Relaxed crystal structures

KAgBr3 (R-3c), relaxed in r2SCAN+rVV10:
{"group": "R-3c", "cell": {"a": 7.53, "c": 17.91}, "sites": [["K", "6a", 0, 0, 0.25], ["Ag", "6b", 0, 0, 0], ["Br", "18e", 0.4443, 0, 0.25]]}

KAgBr2 (P3m1), relaxed in r2SCAN+rVV10:
{"group": "P3m1", "cell": {"a": 4.482, "c": 7.425}, "sites": [["K", "1a", 0, 0, 0], ["Br", "1b", "1/3", "2/3", 0.2825], ["Br", "1c", "2/3", "1/3", 0.7688], ["Ag", "1c", "2/3", "1/3", 0.4204]]}

KAgBr2 (P2/m), relaxed in r2SCAN+rVV10:
{"group": "P2/m", "cell": {"a": 7.893, "b": 4.452, "c": 7.401, "beta": 90.03}, "sites": [["K", "1a", 0, 0, 0], ["K", "1e", 0.5, 0.5, 0], ["Br", "2m", 0.3355, 0, 0.7502], ["Br", "2n", 0.823, 0.5, 0.7352], ["Ag", "2m", 0.3391, 0, 0.3873]]}

K4AgBr5 (R-3m), relaxed in r2SCAN+rVV10:
{"group": "R-3m", "cell": {"a": 4.492, "c": 55.063}, "sites": [["Ag", "3a", 0, 0, 0], ["K", "6c", 0, 0, 0.202], ["K", "6c", 0, 0, 0.3939], ["Br", "6c", 0, 0, 0.0959], ["Br", "6c", 0, 0, 0.3076], ["Br", "3b", 0, 0, 0.5]]}

K2AgYBr6 (P21/c), relaxed in r2SCAN+rVV10:
{"group": "P2_1/n", "cell": {"a": 7.345, "b": 7.933, "c": 10.693, "beta": 91.4}, "sites": [["Y", "2a", 0, 0, 0], ["Ag", "2d", 0, 0, 0.5], ["K", "4e", 0.535, 0.9101, 0.2478], ["Br", "4e", 0.1101, 0.023, 0.2502], ["Br", "4e", 0.6877, 0.1862, 0.052], ["Br", "4e", 0.1788, 0.3024, 0.9486]]}

KAgCa2Br6 (Cmc21), relaxed in r2SCAN+rVV10:
{"group": "Cmc2_1", "cell": {"a": 4.217, "b": 13.574, "c": 21.135}, "sites": [["K", "4a", 0, 0.8417, 0.25], ["Ca", "4a", 0, 0.097, 0.119], ["Ca", "4a", 0, 0.0893, 0.3753], ["Ag", "4a", 0, 0.3671, 0.0294], ["Br", "4a", 0, 0.0016, -0.0013], ["Br", "4a", 0, 0.1637, 0.2473], ["Br", "4a", 0, 0.7338, 0.0872], ["Br", "4a", 0, 0.7233, 0.4126], ["Br", "4a", 0, 0.4579, 0.1529], ["Br", "4a", 0, 0.4542, 0.3423]]}

K2Ag2Ca3Br10 (C2/m), relaxed in r2SCAN+rVV10:
{"group": "C2/m", "cell": {"a": 13.717, "b": 4.227, "c": 17.37, "beta": 92.73}, "sites": [["K", "4i", 0.2348, 0, 0.3488], ["Ca", "2d", 0.5, 0, 0.5], ["Ca", "4i", 0.4818, 0, 0.1865], ["Ag", "4i", 0.7536, 0, 0.0885], ["Br", "4i", 0.3729, 0, 0.0418], ["Br", "4i", 0.1182, 0, 0.1562], ["Br", "4i", 0.8498, 0, 0.2358], ["Br", "4i", 0.5579, 0, 0.344], ["Br", "4i", 0.8599, 0, 0.4674]]}

K2Ag2Ca3Br10 (C2/m), relaxed in r2SCAN+rVV10:
{"group": "C2/m", "cell": {"a": 13.924, "b": 4.237, "c": 17.686, "beta": 97.78}, "sites": [["K", "4i", 0.2235, 0, 0.3472], ["Ca", "2d", 0.5, 0, 0.5], ["Ca", "4i", 0.4498, 0, 0.1942], ["Ag", "4i", 0.1927, 0, 0.0605], ["Br", "4i", 0.3773, 0, 0.0343], ["Br", "4i", 0.0841, 0, 0.1708], ["Br", "4i", 0.8187, 0, 0.2238], ["Br", "4i", 0.5453, 0, 0.348], ["Br", "4i", 0.8578, 0, 0.465]]}

K2Ag3Ca3Br11 (Cm), relaxed in r2SCAN+rVV10:
{"group": "Cm", "cell": {"a": 13.78, "b": 4.231, "c": 20.135, "beta": 103.83}, "sites": [["K", "2a", 0.292, 0, 0.311], ["K", "2a", 0.8961, 0, 0.5799], ["Ca", "2a", 0.5933, 0, 0.4485], ["Ca", "2a", 0.4917, 0, 0.1743], ["Ca", "2a", 0.6953, 0, 0.7252], ["Ag", "2a", 0.1658, 0, 0.0236], ["Ag", "2a", 0.7759, 0, 0.9655], ["Ag", "2a", 0.4573, 0, 0.8153], ["Br", "2a", 0.3729, 0, 0.0364], ["Br", "2a", 0.1201, 0, 0.1455], ["Br", "2a", 0.8698, 0, 0.2079], ["Br", "2a", 0.6142, 0, 0.3115], ["Br", "2a", 0.9456, 0, 0.4197], ["Br", "2a", 0.5788, 0, 0.9452], ["Br", "2a", 0.8426, 0, 0.8508], ["Br", "2a", 0.0731, 0, 0.7609], ["Br", "2a", 0.3171, 0, 0.684], ["Br", "2a", 0.5752, 0, 0.588], ["Br", "2a", 0.2411, 0, 0.4783]]}

K2Ag2Mg3Br10 (C2/m), relaxed in r2SCAN+rVV10:
{"group": "C2/m", "cell": {"a": 13.474, "b": 3.957, "c": 16.927, "beta": 93.97}, "sites": [["K", "4i", 0.2311, 0, 0.35], ["Mg", "2d", 0.5, 0, 0.5], ["Mg", "4i", 0.4735, 0, 0.1954], ["Ag", "4i", 0.7418, 0, 0.0832], ["Br", "4i", 0.3833, 0, 0.0508], ["Br", "4i", 0.0992, 0, 0.1621], ["Br", "4i", 0.8457, 0, 0.234], ["Br", "4i", 0.5442, 0, 0.3477], ["Br", "4i", 0.8668, 0, 0.472]]}

K2Ag2Ca3Br10 (C2/m), relaxed in r2SCAN:
{"group": "C2/m", "cell": {"a": 13.895, "b": 4.266, "c": 17.574, "beta": 93.2}, "sites": [["K", "4i", 0.233, 0, 0.3494], ["Ca", "2d", 0.5, 0, 0.5], ["Ca", "4i", 0.4788, 0, 0.188], ["Ag", "4i", 0.7501, 0, 0.0901], ["Br", "4i", 0.3679, 0, 0.0447], ["Br", "4i", 0.1125, 0, 0.1567], ["Br", "4i", 0.8481, 0, 0.2362], ["Br", "4i", 0.5565, 0, 0.3448], ["Br", "4i", 0.8613, 0, 0.4674]]}

K2Ag3Ca3Br11 (Cm), relaxed in r2SCAN+rVV10:
{"group": "Cm", "cell": {"a": 13.676, "b": 4.225, "c": 19.655, "beta": 103.39}, "sites": [["K", "2a", 0.318, 0, 0.318], ["K", "2a", 0.9198, 0, 0.5935], ["Ca", "2a", 0.6188, 0, 0.4558], ["Ca", "2a", 0.5239, 0, 0.1717], ["Ca", "2a", 0.7149, 0, 0.7397], ["Ag", "2a", 0.7678, 0, 0.0794], ["Ag", "2a", 0.2179, 0, 0.92], ["Ag", "2a", 0.4622, 0, 0.8429], ["Br", "2a", 0.3794, 0, 0.043], ["Br", "2a", 0.1529, 0, 0.1429], ["Br", "2a", 0.9045, 0, 0.2172], ["Br", "2a", 0.6399, 0, 0.3155], ["Br", "2a", 0.9706, 0, 0.428], ["Br", "2a", 0.6125, 0, 0.9571], ["Br", "2a", 0.844, 0, 0.8747], ["Br", "2a", 0.0885, 0, 0.7728], ["Br", "2a", 0.3423, 0, 0.7029], ["Br", "2a", 0.5999, 0, 0.5986], ["Br", "2a", 0.2672, 0, 0.4883]]}
